Relaxed surfaces of Ca4RuO6 (R-3c)

Miller indices refer to the conventional cell with roughly a = 9.4 Å, c = 11.2 Å. A slab's termination, or an adsorbate's site, needn't be the most stable one. Unless it was free, the lattice is the bulk crystal's, which may come from another functional.

A (11-20) slab (24 Ca, 36 O and 6 Ru atoms), relaxed in r2SCAN:
66
Lattice="6.5396 0 0 -0.3189 9.1294 0 0 0 27.7413" pbc="T T F"
O 0.248 5.646 7.648
O 2.54 8.048 7.648
Ca 0.883 0.667 7.785
Ca 2.226 3.896 7.785
O 2.813 1.759 8.225
O 0.295 2.805 8.223
Ca 4.665 6.847 8.183
O 4.291 4.58 8.584
O 5.039 9.112 8.583
Ca 4.825 2.282 8.993
Ru 6.297 4.575 9.156
Ca 1.395 6.847 9.224
Ru 3.032 9.118 9.156
O 1.67 4.635 9.872
O 1.12 9.059 9.873
O 5.919 6.263 10.223
O 3.41 7.43 10.223
Ca 1.555 2.282 10.549
O 3.817 1.057 10.77
O 5.833 3.506 10.77
Ca 3.799 5.159 10.9
Ca 5.531 8.534 10.9
O 0.419 1.127 12.249
O 2.691 3.437 12.249
Ca 0.522 5.219 12.163
Ca 2.268 8.475 12.164
Ca 4.825 2.282 12.508
O 2.684 6.212 12.801
O 0.107 7.482 12.801
O 5.032 4.627 13.282
O 4.299 9.067 13.282
Ca 4.666 6.847 13.843
Ru 0 0 13.871
Ca 1.555 2.282 13.899
Ru 3.11 4.565 13.871
O 1.921 0.063 14.459
O 1.189 4.502 14.459
O 6.113 1.647 14.94
O 3.537 2.918 14.94
Ca 1.396 6.847 15.233
O 3.53 5.692 15.492
O 5.802 8.002 15.492
Ca 3.952 0.655 15.578
Ca 5.698 3.91 15.578
Ca 0.689 0.595 16.841
Ca 2.422 3.97 16.841
O 0.388 5.623 16.971
O 2.403 8.072 16.971
Ca 4.666 6.847 17.192
O 2.81 1.699 17.518
O 0.301 2.866 17.518
O 5.1 0.07 17.868
O 4.551 4.495 17.869
Ca 4.826 2.283 18.517
Ru 3.188 0.012 18.585
Ru -0.077 4.554 18.585
Ca 1.396 6.848 18.748
O 1.182 0.017 19.158
O 1.929 4.549 19.158
O 5.925 6.324 19.518
O 3.408 7.37 19.516
Ca 1.556 2.283 19.558
Ca 3.995 5.233 19.956
Ca 5.338 8.462 19.956
O 3.68 1.081 20.093
O 5.973 3.484 20.093

A (10-10) slab (32 Ca, 48 O and 8 Ru atoms), relaxed in r2SCAN:
88
Lattice="9.3605 0 0 0 11.0473 0 0 0 26.2303" pbc="T T F"
O 3.903 0.955 7.769
O 5.457 6.478 7.769
O 3.531 4.341 8.021
O 5.83 9.865 8.021
Ca 4.695 2.677 8.937
Ca 4.665 8.201 8.937
Ca 1.951 0.78 8.994
Ca 7.409 6.304 8.994
O 6.256 4.295 9.122
Ru 4.605 5.443 9.076
O 3.104 9.819 9.122
Ru 4.755 10.967 9.076
O 6.349 1.105 9.395
Ca 7.931 2.855 9.372
O 3.011 6.629 9.395
Ca 1.429 8.378 9.372
Ca 1.858 4.555 9.609
Ca 7.502 10.078 9.609
O 8.926 4.933 9.957
O 0.434 10.456 9.957
O 0.888 2.478 10.116
O 8.473 8.001 10.116
O 3.737 1.125 10.46
O 5.623 6.649 10.46
O 4.045 4.291 10.655
O 5.316 9.815 10.655
Ca 9.33 0.933 11.639
O 7.653 2.542 11.552
Ru 0.011 3.705 11.633
Ca 0.031 6.457 11.639
O 1.707 8.066 11.552
Ru 9.35 9.229 11.633
Ca 6.229 4.568 11.668
Ca 3.131 10.092 11.668
Ca 5.944 0.936 11.878
O 1.687 4.853 11.946
Ca 3.416 6.459 11.877
O 7.673 10.377 11.946
Ca 3.085 2.73 12.137
Ca 6.275 8.254 12.136
O 8.352 4.872 12.934
O 1.008 10.396 12.934
O 5.301 2.998 13.066
O 4.06 8.521 13.066
O 0.621 2.526 13.164
O 8.74 8.05 13.164
O 3.672 0.652 13.296
O 5.688 6.175 13.296
Ca 7.766 2.793 14.094
Ca 1.595 8.317 14.094
O 6.368 0.671 14.284
O 2.993 6.195 14.284
Ca 1.264 4.588 14.353
Ca 8.097 10.112 14.353
Ca 1.549 0.955 14.562
Ru 4.691 1.819 14.597
Ca 4.649 4.59 14.592
Ca 7.811 6.479 14.562
Ru 4.67 7.342 14.597
Ca 4.711 10.114 14.592
O 2.973 2.981 14.679
O 6.387 8.505 14.678
O 8.725 1.232 15.575
O 0.636 6.756 15.575
O 8.417 4.398 15.771
O 0.943 9.922 15.771
O 5.568 3.046 16.114
O 3.793 8.57 16.114
O 4.246 0.591 16.273
O 5.114 6.115 16.273
Ca 6.538 0.969 16.621
Ca 2.822 6.493 16.621
O 1.669 4.418 16.835
O 7.692 9.942 16.835
Ca 3.251 2.669 16.858
Ca 6.11 8.193 16.858
O 1.576 1.229 17.108
O 7.784 6.752 17.109
Ru 9.286 0.081 17.154
Ca 6.631 4.743 17.236
Ru 0.075 5.604 17.154
Ca 2.729 10.267 17.236
Ca 0.015 2.847 17.293
Ca 9.345 8.371 17.293
O 8.211 1.183 18.209
O 1.15 6.706 18.209
O 8.583 4.569 18.461
O 0.777 10.093 18.461

A (10-11) slab (16 Ca, 24 O and 4 Ru atoms), relaxed in r2SCAN with the first 16 atoms held:
44
Lattice="6.5396 0 0 -0.1594 6.5377 0 0 0 27.4605" pbc="T T F"
O 3.37 2.613 11.359
Ca 1.236 3.673 11.99
O 4.298 0.047 12.245
O 0.1 1.607 12.34
Ru 6.061 6.211 12.702
O 5.642 4.277 13.064
O 1.445 5.837 13.159
Ca 4.506 2.211 13.415
O 2.372 3.271 14.046
Ca 1.236 1.267 14.336
Ca 3.482 5.457 14.336
O 5.8 0.082 14.626
Ca 0.212 4.513 15.257
O 3.212 0.947 15.513
O 4.715 3.327 15.608
Ru 2.791 2.86 15.97
O 2.251 3.745 7.635
Ca 1.245 1.602 7.754
O 6.13 0.107 8.077
Ca 3.852 5.62 8.079
O 3.213 1.103 8.884
Ca 0.416 4.742 8.872
O 4.82 3.672 9.026
Ru 2.922 3.066 9.381
O 0.996 2.552 9.786
O 2.541 4.956 9.998
Ca 5.517 1.387 10.059
O -0.071 5.808 10.81
Ca 2.241 0.465 11.082
Ca 4.491 4.6 11.134
O 0.861 2.411 16.294
O 2.344 4.768 16.395
Ca 5.408 1.171 16.644
O 6.321 5.649 17.252
Ca 4.26 4.509 17.618
Ca 2.154 0.318 17.732
O 3.181 2.493 17.971
Ca 1.01 3.415 18.443
O 4.21 6.53 18.691
O 0.163 1.365 18.88
Ru 6.106 5.933 19.157
O 5.52 4.005 19.399
O 1.307 5.466 19.534
Ca 4.679 2.02 19.655

A (21-31) slab (32 Ca, 48 O and 8 Ru atoms), relaxed in r2SCAN with the first 38 atoms held:
88
Lattice="6.5396 0 0 -0.4783 14.4718 0 0 0 28.4524" pbc="T T F"
O 4.715 10.184 11.831
O 2.371 11.845 11.908
Ca 1.941 14.185 12.043
O 5.801 4.05 12.085
O -0.217 13.016 12.309
O 5.8 6.846 12.421
Ru 2.791 9.931 12.365
O 0.26 1.341 12.644
Ca 3.642 5.677 12.687
O 3.212 8.017 12.821
O 0.868 9.678 12.898
Ca 4.347 12.091 13.103
Ca 4.666 2.365 13.331
O 3.979 14.377 13.264
O 2.532 3.595 13.415
Ca 5.371 8.779 13.747
Ru 5.902 14.25 13.841
Ca 0.372 5.25 13.935
O 3.211 10.434 14.267
Ca 1.077 11.664 14.351
O 1.285 14.124 14.418
Ca 1.396 1.938 14.579
O 4.874 4.351 14.784
O 2.531 6.012 14.861
Ca 2.101 8.352 14.995
O 5.483 12.688 15.037
Ru 2.951 4.098 15.317
O -0.058 7.183 15.261
O 5.96 1.013 15.373
O -0.059 9.979 15.597
Ca 3.323 14.316 15.639
O 3.371 2.184 15.774
O 1.028 3.845 15.851
Ca 4.506 6.258 16.055
O 4.138 8.544 16.217
Ca 4.347 11.004 16.283
O 2.213 12.234 16.367
Ca 5.53 2.946 16.699
O 2.249 0.854 7.61
Ca 0.552 2.297 8.294
Ca 0.871 13.543 8.641
O 5.025 1.482 8.891
O 2.568 3.172 9.146
Ru 3.08 1.188 9.305
Ca 2.042 5.34 9.31
O 0.07 4.234 9.405
O 5.792 12.289 9.524
O 0.01 7.133 9.774
O 2.893 13.688 9.784
Ca 3.712 11.597 9.93
O 1.159 0.879 10.03
Ca 4.602 3.435 10.045
O 4.124 5.773 10.354
O 2.518 9.466 10.427
Ca 4.512 8.032 10.658
Ca 5.618 0.141 10.75
Ru 6.146 5.589 10.863
Ca 0.273 11.151 11.138
O 3.583 1.681 11.25
Ca 1.392 2.954 11.406
O 1.531 5.483 11.5
Ca 1.244 7.801 11.554
Ru 6.087 8.408 16.838
Ca 0.058 13.888 16.871
Ca 1.155 5.798 17.237
O 3.334 4.729 17.278
O 1.493 8.187 17.391
Ca 1.065 10.544 17.644
O 4.517 13.06 17.674
O 2.682 0.188 17.85
Ca 2.413 2.611 17.957
O 5.454 6.858 18.042
O 0.138 1.411 18.068
O 5.603 9.747 18.281
Ru 2.601 12.736 18.271
Ca 3.613 8.612 18.372
O 3.104 10.757 18.559
O 0.349 4.197 18.659
O 0.604 12.544 18.818
O 4.585 2.747 18.889
Ca 4.664 0.499 19.085
Ca 4.8 4.917 19.077
Ca 5.042 11.688 19.393
Ru 0.041 2.481 19.661
Ca 1.6 0.014 20.109
O 1.868 2.27 20.134
O 3.131 13.176 20.068
O 6.155 0.972 20.706
